Relaxed surfaces of Ti4N (C2/m)

Miller indices refer to the conventional cell with roughly a = 10.8 Å, b = 3.0 Å, c = 5.1 Å, beta = 118.3°. A slab's termination, or an adsorbate's site, needn't be the most stable one. Unless it was free, the lattice is the bulk crystal's, which may come from another functional.

A (20-1) slab (2 N and 8 Ti atoms), relaxed in r2SCAN:
10
Lattice="2.9785 0 0 1.4893 5.3739 0 0 0 21.8041" pbc="T T F"
Ti 2.979 4.781 7.421
Ti 2.979 1.894 7.766
N 2.979 0.015 8.636
Ti 1.489 3.497 9.518
Ti 1.489 0.66 9.917
Ti 2.979 2.3 11.888
Ti 1.489 4.837 12.286
N 1.489 2.945 13.168
Ti 1.489 1.066 14.038
Ti 2.979 3.553 14.383

A (20-1) slab with H added as an adsorbate (1 H, 4 N and 16 Ti atoms), relaxed in r2SCAN with the first 10 atoms held:
21
Lattice="1.4893 5.3739 0 -5.957 0 0 0 0 21.8041" pbc="T T F"
Ti -2.979 4.781 6.171
Ti 0 4.781 6.171
Ti -2.979 1.894 6.516
Ti 0 1.894 6.516
N -2.979 0.015 7.386
N 0 0.015 7.386
Ti -4.468 3.497 8.268
Ti -1.489 3.497 8.268
Ti -4.468 0.66 8.667
Ti -1.489 0.66 8.667
Ti -2.971 2.298 10.628
Ti -0.007 2.298 10.619
Ti -1.493 4.832 11.036
Ti -4.46 4.85 11.034
N -4.47 2.956 11.848
N -1.485 2.954 11.939
Ti -1.486 1.055 12.745
Ti -4.466 1.121 12.819
Ti 0.038 3.532 13.137
Ti -3.013 3.552 13.132
H -4.455 2.666 14.21

A (20-1) slab with H added as an adsorbate (1 H, 4 N and 16 Ti atoms), relaxed in r2SCAN with the first 10 atoms held:
21
Lattice="1.4893 5.3739 0 -5.957 0 0 0 0 21.8041" pbc="T T F"
Ti -2.979 4.781 6.171
Ti 0 4.781 6.171
Ti -2.979 1.894 6.516
Ti 0 1.894 6.516
N -2.979 0.015 7.386
N 0 0.015 7.386
Ti -4.468 3.497 8.268
Ti -1.489 3.497 8.268
Ti -4.468 0.66 8.667
Ti -1.489 0.66 8.667
Ti -2.979 2.299 10.64
Ti 0 2.285 10.647
Ti -4.453 4.829 11.028
Ti -1.506 4.845 11.037
N -1.485 2.945 11.929
N -4.472 2.951 11.93
Ti -4.439 1.087 12.815
Ti -1.519 1.065 12.805
Ti -2.977 3.587 13.126
Ti -0.003 3.58 13.12
H -2.968 1.834 13.933
